Relaxed surfaces of AsCu8 (Cmcm)

Miller indices refer to the conventional cell with roughly a = 7.7 Å, b = 13.3 Å, c = 4.2 Å. A slab's termination, or an adsorbate's site, needn't be the most stable one. Unless it was free, the lattice is the bulk crystal's, which may come from another functional.

A (010) slab (4 As and 32 Cu atoms), relaxed in r2SCAN with the first 12 atoms held:
36
Lattice="4.1825 0 0 0 7.6736 0 0 0 26.1407" pbc="T T F"
As 3.137 0 11.508
Cu 3.137 2.556 11.478
Cu 3.137 5.117 11.478
Cu 1.046 1.28 12.331
As 1.046 3.837 12.301
Cu 1.046 6.393 12.331
Cu 3.137 1.279 13.813
Cu 3.137 3.837 13.81
Cu 3.137 6.395 13.813
Cu 1.046 0 14.549
Cu 1.046 2.538 14.57
Cu 1.046 5.135 14.57
Cu 3.137 0 7.197
Cu 3.137 2.563 7.18
Cu 3.137 5.111 7.18
Cu 1.046 3.837 7.747
Cu 1.046 1.279 7.786
Cu 1.046 6.395 7.786
Cu 3.137 1.3 9.272
Cu 3.137 3.837 9.268
Cu 3.137 6.374 9.272
Cu 1.046 0 9.993
Cu 1.046 2.56 9.975
Cu 1.046 5.114 9.975
Cu 3.137 0 15.98
Cu 3.137 2.568 16.015
Cu 3.137 5.106 16.015
Cu 1.046 1.255 16.707
Cu 1.046 3.837 16.657
Cu 1.046 6.419 16.707
Cu 3.137 1.244 18.224
Cu 3.137 6.43 18.224
As 3.137 3.837 18.457
Cu 1.046 2.548 18.835
Cu 1.046 5.126 18.835
As 1.046 0 18.985

A (001) slab (6 As and 48 Cu atoms), relaxed in r2SCAN:
54
Lattice="7.6736 0 0 3.8368 6.7401 0 0 0 24.5963" pbc="T T F"
As 7.674 2.998 6.989
Cu 1.296 0.712 7.108
Cu 3.837 0.738 7.122
Cu 6.378 0.712 7.108
Cu 2.566 2.965 7.093
Cu 5.108 2.965 7.093
Cu 3.837 5.272 7.105
Cu 6.379 5.273 7.099
Cu 8.968 5.273 7.099
Cu 7.674 1.513 9.148
Cu 2.556 1.463 9.172
Cu 5.118 1.463 9.172
As 3.837 3.763 9.173
Cu 6.413 3.767 9.157
Cu 8.934 3.767 9.157
Cu 5.135 6.042 9.167
Cu 7.674 6.004 9.16
Cu 10.212 6.042 9.167
Cu 3.837 0.72 11.249
Cu 2.555 2.948 11.241
Cu 5.119 2.948 11.241
Cu 3.837 5.285 11.24
Cu 6.397 5.278 11.247
Cu 8.951 5.278 11.247
Cu 1.293 0.711 11.251
Cu 6.38 0.711 11.251
As 7.674 2.984 11.288
Cu 2.56 1.462 13.349
Cu 5.114 1.462 13.349
As 3.837 3.756 13.308
Cu 5.13 6.029 13.345
Cu 7.674 6.021 13.347
Cu 10.217 6.029 13.345
Cu 7.674 1.455 13.356
Cu 6.391 3.792 13.356
Cu 8.956 3.792 13.356
Cu 1.298 0.698 15.43
Cu 3.837 0.736 15.436
Cu 6.375 0.698 15.43
Cu 2.577 2.973 15.439
Cu 5.097 2.973 15.439
As 7.674 2.977 15.423
Cu 3.837 5.228 15.448
Cu 6.393 5.278 15.424
Cu 8.955 5.278 15.424
Cu 2.542 1.467 17.497
Cu 5.131 1.467 17.497
Cu 7.674 1.469 17.491
Cu 6.402 3.775 17.503
Cu 8.945 3.775 17.503
Cu 5.133 6.028 17.489
Cu 7.674 6.002 17.475
Cu 10.215 6.028 17.489
As 3.837 3.742 17.608
